Relaxed structures: amorphous Al64Si24Hf12 oxide

A learned potential made each cell by melting and quenching, and DFT then relaxed it at 0 K.

A cell of the glass, with its volume free (Al24Hf4O62Si9), relaxed in r2SCAN+rVV10:
99
Lattice="10.4302 0 0 0 10.4302 0 0 0 10.4302" pbc="T T T"
Al 8.005 4.713 0.004
O 8.492 0.433 0.099
Hf 2.106 5.264 0.14
O 0.626 6.682 0.112
O 0.807 1.397 0.265
O 3.07 7.144 0.309
Al 9.565 1.87 0.517
O 3.232 1.463 0.918
O 7.962 6.147 1.2
Al 9.73 6.376 1.209
O 1.805 9.115 1.179
O 9.564 4.413 1.264
Al 1.84 0.456 1.394
O 9.353 8.341 1.377
Si 2.999 8.046 1.702
O 5.738 0.686 1.79
O 6.653 8.501 1.765
O 1.865 4.722 1.908
O 4.161 9.106 1.898
Si 4.479 1.737 1.986
O 5.016 3.257 2.042
O 9.398 2.047 2.325
Si 5.632 9.575 2.284
Al 6.968 6.904 2.405
Si 9.075 3.648 2.629
O 7.48 3.723 2.848
O 5.774 5.717 2.813
O 10.41 6.557 2.837
O 1.183 0.965 2.886
O 2.666 7.153 2.948
Si 5.913 4.143 3.104
Al 9.572 8.08 3.126
O 3.814 1.346 3.432
Al 9.956 0.676 3.677
Hf 1.635 5.611 3.714
O 8.045 7.481 3.847
O 0.017 9.332 3.934
O 8.246 0.178 3.965
O 9.802 4.191 3.977
O 5.679 9.635 3.966
Al 1.963 1.831 4.223
O 2.166 3.618 4.303
O 2.819 9.598 4.483
O 5.51 3.703 4.615
Si 6.988 10.231 4.844
Al 4.155 0.181 4.908
O 3.421 5.688 4.976
Al 1.396 8.854 4.977
O 0.315 1.51 5.058
O 1.021 7.066 5.169
O 5.793 7.104 5.307
O 6.088 0.997 5.461
Al 8.989 4.06 5.521
Hf 3.722 3.72 5.648
Al 7.543 7.307 5.55
O 3.057 1.667 5.655
O 7.733 5.313 5.682
O 8.33 2.443 5.926
Si 4.424 6.566 5.912
O 7.322 9.14 6.096
Al 9.971 1.97 6.572
Al 6.708 2.1 6.729
O 10.272 3.802 6.732
O 0.944 9.08 6.717
O 4.158 10.18 6.74
O 5.017 5.197 6.822
Al 0.563 7.329 6.846
Si 6.654 5.137 6.92
O 9.168 7.221 6.874
O 3.628 7.475 6.913
O 4.908 2.476 7.235
Al 3.59 1.297 7.296
O 2.654 3.905 7.291
O 6.935 3.733 7.632
O 6.932 6.574 7.656
Al 1.087 4.457 7.814
O 10.274 0.97 7.884
Al 3.981 8.848 7.908
Al 6.919 9.513 7.883
O 7.232 0.842 7.989
O 1.142 6.191 7.988
Al 1.06 10.172 8.205
Si 8.382 6.964 8.317
O 2.405 1.221 8.539
O 5.516 8.969 8.651
O 2.499 9.063 8.835
O 8.117 8.485 8.936
Hf 5.127 3.629 9.086
O 8.872 5.779 9.242
O 1.011 3.811 9.481
O 0.16 9.184 9.461
Al 7.326 1.497 9.657
O 5.694 1.987 9.869
Al 2.122 2.382 9.858
O 3.391 3.726 10.035
O 6.311 4.801 9.999
Al 1.524 8.168 10.017
O 8.363 2.892 10.101
Al 9.067 9.213 10.324

A cell of the glass, with its volume free (Al24Hf5O64Si9), relaxed in r2SCAN+rVV10:
102
Lattice="10.6294 0 0 0 10.6294 0 0 0 10.6294" pbc="T T T"
Hf 1.638 2.698 0.057
O 7.527 10.356 0.119
O 5.887 1.899 0.2
O 9.975 9.405 0.264
O 3.811 7.768 0.359
Si 5.698 3.565 0.669
O 6.201 6.323 0.676
O 4.175 0.066 1.005
Al 8.746 3.77 1.038
O 0.056 3.875 1.048
Al 8.179 9.066 1.05
Si 0.35 10.41 1.076
O 2.067 5.82 1.3
Al 3.209 9.187 1.262
O 7.018 3.671 1.605
Al 5.274 7.49 1.567
O 1.59 9.531 1.553
O 4.481 3.888 1.676
O 10.099 6.37 1.691
Si 0.648 5.307 1.842
O 6.572 8.708 1.803
O 2.001 2.368 2.058
O 10.382 0.767 2.286
O 4.251 8.826 2.592
O 9.159 9.034 2.619
Hf 5.698 10.433 2.634
O 9.08 3.142 2.713
Al 0.233 2.739 2.833
O 7.554 0.519 2.902
O 5.305 1.782 2.968
Al 3.574 2.39 3.05
O 4.917 6.55 3.085
Al 9.793 7.427 3.08
Al 4.825 4.817 3.222
O 0.781 4.572 3.279
Al 9.195 10.624 3.51
Hf 7.322 2.518 3.603
O 8.316 6.694 3.682
O 3.43 3.967 3.863
O 0.709 7.372 3.878
O 6.204 4.251 4.166
Al 4.698 8.029 4.169
O 3.167 1.417 4.463
O 5.491 9.766 4.478
O 0.693 2.592 4.572
Al 1.849 4.117 4.649
O 8.899 1.493 4.677
O 3.183 8.096 4.937
O 10.178 10.111 4.984
Si 7.749 6.963 5.131
Si 1.785 7.352 5.065
O 2.31 5.756 5.33
O 6.223 7.616 5.301
Al 10.577 1.234 5.457
O 6.976 2.517 5.719
Si 2.866 1.742 5.986
Al 6.445 4.196 5.98
O 7.74 5.57 6.008
O 8.719 7.917 5.973
Al 6.161 9.312 6.035
O 2.561 3.377 6.292
O 1.493 0.935 6.433
O 1.057 7.909 6.406
Al 9.326 9.465 6.444
O 7.618 10.214 6.434
Al 7.984 1.334 6.592
O 4.918 4.819 6.676
Al 3.119 5.085 6.883
O 9.736 1.086 7.043
O 4.015 1.196 6.989
O 4.855 9.275 7.149
O 1.328 5.394 7.488
Al 8.307 5.651 7.724
Al 0.574 6.958 7.711
O 7.04 4.222 7.827
Si 4.049 10.442 7.872
O 9.508 4.201 8.026
O 10.059 9.411 8.145
Hf 0.739 0.432 8.309
O 7.545 1.712 8.321
O 9.538 6.827 8.264
Al 0.599 4.095 8.369
Al 5.488 5.165 8.405
O 3.754 5.839 8.513
O 2.552 10.184 8.468
O 0.872 2.417 8.699
O 6.857 6.44 8.719
Al 8.195 3.33 8.849
O 5.015 0.186 9.15
O 1.02 7.488 9.408
Al 9.863 8.193 9.534
O 1.649 4.514 9.776
O 5.505 4.207 9.87
Al 7.445 1.192 10.004
O 3.422 2.142 10.126
Hf 2.548 6.385 10.075
O 8.314 4.983 10.318
Si 7.411 6.356 10.287
Si 4.533 1.049 10.393
O 8.598 2.498 10.397
O 0.8 0.792 10.479
O 8.374 7.671 10.494

A cell of the glass, with its volume free (Al24Hf4O62Si9), relaxed in r2SCAN+rVV10:
99
Lattice="10.4357 0 0 0 10.4357 0 0 0 10.4357" pbc="T T T"
Al 8.474 6.033 0.021
Al 8.591 3.299 0.095
O 7.214 9.58 0.084
O 4.62 3.379 0.224
Al 5.687 0.172 0.328
O 10.139 2.069 0.307
O 9.678 4.702 0.441
O 2.108 9.175 0.39
Si 3.122 3.149 0.697
Al 4.397 7.549 0.872
O 2.285 4.545 1.001
O 8.401 7.482 1.018
Al 1.428 7.745 1.059
O 5.597 6.329 1.284
O 8.172 2.145 1.449
Si 8.061 9.011 1.39
O 4.738 9.187 1.389
Hf 2.904 0.143 1.534
O 2.926 6.934 1.602
O 9.174 10.179 1.679
Si 9.789 1.302 1.775
O 5.718 0.864 1.988
O 3.041 2.245 2.045
O 1.02 0.845 2.059
O 0.337 7.709 2.345
O 6.251 3.814 2.355
Al 6.737 2.195 2.453
Si 5.79 5.301 2.523
Al 2.72 5.466 2.642
O 6.971 9.004 2.629
Al 5.274 9.687 3.136
O 10.011 2.29 3.18
Al 1.528 2.298 3.267
O 4.37 5.273 3.309
O 1.782 4.092 3.443
O 3.472 10.072 3.386
O 6.901 5.919 3.628
Si 10.277 7.551 3.844
Al 7.089 7.708 3.83
O 7.319 1.948 4.097
O 8.744 7.94 4.128
O 2.44 6.461 4.203
O 5.349 7.879 4.24
O 10.373 5.952 4.283
Al 8.932 2.531 4.59
O 2.045 1.597 4.784
O 0.774 8.452 4.784
O 5.496 10.41 4.773
Al 1.53 5.057 4.897
O 8.474 4.126 5.168
Hf 4.15 6.493 5.197
Al 7.071 5.124 5.259
Hf 3.477 0.446 5.382
Al 6.245 1.4 5.389
O 4.726 2.278 5.579
O 9.434 1.462 5.793
Al 9.59 5.531 5.825
O 5.462 4.978 5.864
O 0.445 4.289 6.078
O 2.962 4.813 6.067
O 7.963 6.289 6.238
O 2.546 9.215 6.288
Si 0.959 8.511 6.404
Al 4.344 3.676 6.614
O 0.06 6.925 6.685
O 0.09 9.823 6.786
O 7.09 1.503 6.878
Si 10.04 0.868 7.105
O 4.246 7.368 7.077
Al 1.489 3.68 7.37
O 4.029 0.369 7.506
O 3.084 2.904 7.656
Al 7.833 7.238 7.74
O 7.653 8.93 7.73
O 0.518 2.15 7.75
O 5.715 3.405 8.143
O 1.481 8.041 8.053
Si 6.908 2.282 8.251
Hf 3.05 9.227 8.391
O 6.428 6.568 8.538
Al 0.414 6.655 8.466
Si 4.849 6.79 8.46
O 9.393 0.533 8.647
O 1.026 4.876 8.613
Al 3.286 1.503 8.737
O 1.845 0.319 8.833
O 8.237 2.934 8.847
O 9.063 6.591 8.857
Al 7.805 10.164 8.871
O 4.256 5.425 9.039
O 6.542 1.023 9.29
Al 0.604 1.429 9.4
O 4.346 7.961 9.539
Al 5.606 4.455 9.661
O 2.188 2.435 9.989
O 4.055 0.585 10.167
O 0.85 6.71 10.242
O 7.246 4.69 10.399
Al 0.914 4.962 10.377

A cell of the glass, with its volume free (Al24Hf5O64Si9), relaxed in r2SCAN+rVV10:
102
Lattice="10.4889 0 0 0 10.4889 0 0 0 10.4889" pbc="T T T"
Al 7.151 1.827 0.029
O 8.443 7.556 0.246
Si 10.375 2.019 0.437
O 7.206 10.406 0.361
Al 3.873 2.801 0.547
O 3.193 4.447 0.488
O 0.501 3.482 0.554
O 2.215 9.157 0.581
O 5.598 2.741 0.721
O 3.393 7.101 0.741
Si 3.819 8.711 0.715
O 6.748 5.385 0.882
O 0.736 6.179 0.923
Al 7.777 8.909 1.14
Al 1.553 4.606 1.293
Al 1.562 7.619 1.535
O 0.048 8.615 1.64
O 7.732 2.498 1.738
Al 6.551 3.806 1.718
O 6.389 8.123 1.944
O 10.03 1.482 1.951
O 3.199 2.42 2.095
O 4.001 9.104 2.304
Al 6.583 6.397 2.434
O 8.506 9.763 2.592
Si 8.926 2.276 2.837
Si 10.086 9.424 2.931
O 1.866 4.656 3.043
O 8.171 6.56 3.198
O 6.682 4.569 3.273
O 1.743 7.563 3.303
O 9.396 3.684 3.41
Al 5.459 8.711 3.459
O 5.836 0.043 3.596
O 0.74 10.379 3.601
O 5.156 6.834 3.651
Hf 3.111 2.892 3.946
Hf 2.594 9.417 3.888
Al 8.391 4.965 4.008
O 8.35 1.399 4.099
Al 7.473 10.273 4.053
O 3.06 0.908 4.337
O 4.264 4.514 4.49
O 9.78 8.802 4.462
Hf 1.302 5.778 4.624
Al 8.587 7.498 4.643
O 7.032 8.504 4.575
O 5.069 2.267 4.808
O 9.802 5.991 4.843
Si 4.382 6.08 4.875
O 4.31 9.159 4.912
Al 4.72 0.527 5.013
O 2.954 6.598 5.328
O 1.407 3.696 5.352
Al 0.252 10.084 5.561
O 10.353 1.467 5.727
O 7.75 4.927 5.659
Hf 5.947 3.762 5.844
O 1.883 9.52 5.796
O 7.487 10.457 5.861
Al 8.474 1.422 6.002
O 5.298 5.875 6.251
O 8.37 7.534 6.41
Si 0.569 2.817 6.469
Al 7.14 8.826 6.546
O 7.439 2.652 6.679
O 4.312 0.421 6.934
O 0.628 6.406 6.884
Hf 9.084 5.769 7.036
O 9.989 9.521 7.025
Al 3.06 9.521 7.143
O 9.804 3.646 7.204
O 5.677 8.179 7.314
O 4.904 3.341 7.395
O 1.576 2.345 7.591
Si 5.656 6.617 7.708
O 2.872 7.879 7.708
O 8.923 1.129 7.779
Al 4.802 1.782 8.103
O 7.138 5.997 8.081
Si 1.624 6.941 8.081
Al 8.484 2.762 8.302
O 7.603 9.403 8.284
Si 9.128 10.071 8.253
O 2.113 10.233 8.487
Al 2.057 1.433 8.923
O 2.143 5.661 8.882
O 6.185 1.18 9.007
O 4.897 6.163 9.03
O 9.278 5.631 9.173
O 0.696 7.789 9.237
O 7.381 3.611 9.398
Al 6.284 9.948 9.407
O 3.615 1.961 9.484
Al 7.526 5.351 9.72
O 9.796 9.86 9.673
Al 1.034 9.591 9.772
Al 3.489 5.834 9.935
O 9.021 2.016 10.029
O 4.819 9.215 10.068
Al 9.97 6.857 10.249
O 1.059 1.063 10.314

A cell of the glass, with its volume free (Al24Hf4O62Si9), relaxed in r2SCAN+rVV10:
99
Lattice="10.4801 0 0 0 10.4801 0 0 0 10.4801" pbc="T T T"
O 0.509 6.205 0.06
Si 3.064 1.791 0.508
O 8.925 8.081 0.554
O 3.095 0.206 0.713
O 1.542 2.295 0.663
O 8.56 1.333 0.997
O 2.929 5.477 1.201
Al 1.748 9.634 1.18
Al 8.911 9.857 1.17
O 9.675 3.911 1.27
Si 1.61 6.382 1.282
O 6.419 7.263 1.281
Al 4.314 4.532 1.416
O 1.963 7.931 1.391
Al 6.824 1.13 1.454
O 0.147 10.477 1.466
O 3.972 2.751 1.55
O 6.976 9.878 1.631
Hf 10.397 2.103 1.812
Al 8.219 7.493 2.159
Al 5.897 8.637 2.322
O 8.295 5.832 2.64
O 0.798 5.975 2.676
O 5.384 4.446 2.8
O 9.232 8.856 2.808
O 6.393 1.904 2.873
O 4.366 8.965 2.924
Al 9.737 4.681 3.019
O 1.936 9.974 3.052
Al 4.762 2.556 3.314
O 0.518 3.254 3.377
O 9.262 1.1 3.475
Al 6.94 4.93 3.497
O 4.032 1.007 3.638
O 6.999 7.979 3.598
O 8.209 3.743 3.805
Si 3.456 10.021 3.757
Hf 0.046 9.95 3.889
Al 0.986 6.474 4.387
Hf 7.73 1.907 4.469
O 3.206 3.269 4.529
O 10.084 5.41 4.659
Al 1.447 2.869 4.859
O 0.557 8.119 4.908
O 5.713 3.015 4.989
O 6.605 5.836 5.05
Si 7.008 7.449 5.126
O 0.925 1.211 5.183
O 3.174 9.546 5.266
O 2.427 6.56 5.432
O 6.645 0.548 5.484
O 9.602 9.97 5.739
Si 4.294 3.23 5.764
O 8.522 7.316 5.84
O 5.959 8.209 6.01
Al 9.211 5.634 6.124
Al 2.386 8.298 6.106
O 8.843 2.226 6.257
O 1.116 3.724 6.349
O 4.493 4.775 6.316
Al 10.165 1.042 6.436
Al 9.909 8.367 6.487
O 3.949 2.134 6.847
O 7.983 4.66 6.84
Al 6.212 5.048 6.86
Al 3.373 6.02 6.87
Si 6.635 0.195 7.016
O 0.059 6.027 7.169
O 3.64 7.719 7.325
O 1.053 8.744 7.257
O 7.707 9.512 7.341
Al 7.907 3.039 7.61
Si 1.006 4.72 7.645
Al 5.329 8.168 7.635
O 5.209 10.178 7.714
O 7.195 1.367 8.009
O 6.164 3.632 8.03
O 5.773 6.344 7.997
O 0.052 0.572 8.08
Al 3.902 0.935 8.058
O 2.457 5.257 8.072
O 9.311 8.038 8.412
Si 1.128 9.906 8.449
O 2.605 10.432 8.416
Si 8 8.944 8.812
O 0.301 4.046 8.888
O 6.551 8.271 9.173
O 8.585 2.998 9.257
O 3.897 2.113 9.524
Al 5.442 3.091 9.537
Al 7.986 1.428 9.685
O 8.279 5.626 9.848
O 8.4 10.168 9.793
Al 10.247 7.656 9.929
O 0.858 9.107 9.857
Al 9.535 4.374 10.028
Hf 6.52 6.285 9.973
O 6.343 1.829 10.41
O 5.346 4.628 10.446

A cell of the glass, with its volume free (Al24Hf5O64Si9), relaxed in r2SCAN+rVV10:
102
Lattice="10.4757 0 0 0 10.4757 0 0 0 10.4757" pbc="T T T"
O 4.661 0.375 0.316
Hf 5.108 2.396 0.252
Al 7.908 4.84 0.396
O 2.085 5.521 0.433
Al 6.223 9.895 0.361
Si 9.939 8.31 0.588
O 9.666 4.935 0.748
Al 2.435 7.338 0.679
O 10.411 9.851 0.73
O 6.976 3.373 0.838
Al 0.1 3.423 0.869
O 9.579 2.013 1.005
O 4.403 6.649 0.95
O 0.663 7.365 1.128
O 7.181 0.8 1.17
O 3.261 2.768 1.226
O 8.53 7.977 1.269
O 2.869 8.713 1.672
Al 3.953 9.998 1.745
Al 9.962 0.559 1.831
Al 0.598 5.644 1.767
O 5.631 9.208 1.91
O 7.392 5.459 2.108
O 1.024 3.929 2.265
O 5.506 2.184 2.365
Si 4.252 6.155 2.545
O 4.776 4.595 2.58
Al 8.302 6.851 2.609
Al 6.522 4.014 2.669
Si 6.975 1.32 2.765
O 3.387 0.665 3.003
O 2.634 6.141 2.998
O 8.652 0.508 3.061
O 9.904 6.278 3.051
Hf 3.447 2.878 3.191
O 0.524 0.36 3.269
O 7.57 2.727 3.505
O 4.993 7.148 3.516
Al 5.955 8.657 3.57
O 6.443 0.212 3.891
O 7.447 7.663 3.964
Al 2.069 0.519 4.094
Si 9.695 0.5 4.332
O 1.943 2.212 4.558
O 3.328 4.53 4.719
O 6.265 4.837 4.737
Si 2.313 5.926 4.677
O 1.085 7.169 4.734
O 4.792 2.437 4.753
O 8.722 4.839 4.838
Al 10.128 5.946 4.773
O 9.776 1.988 4.985
O 4.839 9.221 4.964
Al 8.348 3.152 5.173
O 1.022 4.849 5.172
O 9.702 9.7 5.249
Al 4.862 4.093 5.38
O 1.916 9.893 5.459
Hf 7.35 6.309 5.648
Al 0.56 8.597 5.59
Hf 5.696 0.793 5.674
Al 0.787 3.106 5.716
O 3.291 6.828 5.652
Si 4.412 7.934 5.907
O 9.303 7.007 5.981
O 7.084 2.332 6.219
O 5.753 7.221 6.392
O 3.953 1.019 6.806
O 9.734 3.531 6.802
Al 2.751 10.257 6.974
O 4.816 3.718 7.109
O 6.502 10.142 7.088
O 1.731 2.619 7.193
O 3.737 8.786 7.222
O 7.498 4.797 7.3
O 0.623 8.349 7.307
Al 3.5 2.58 7.547
Al 6.494 3.327 7.62
Al 9.563 7.436 7.796
Si 9.049 4.482 7.927
O 7.906 8.034 7.885
O 9.824 5.797 8.313
Si 6.968 9.237 8.328
O 1.71 0.15 8.371
Al 0.95 1.845 8.661
O 9.769 1.31 8.774
O 4.417 6.456 8.828
Al 4.09 8.119 8.818
Al 1.067 9.033 8.869
O 6.358 2.233 8.99
O 3.449 2.516 9.244
O 8.557 3.699 9.283
O 5.646 8.827 9.326
O 10.052 8.238 9.437
O 2.496 8.248 9.569
O 7.563 10.178 9.557
Hf 8.228 1.712 9.884
O 1.105 3.089 9.939
O 6.745 5.871 10.036
Si 5.154 5.841 10.103
O 4.554 4.357 10.26
Al 2.716 3.879 10.389
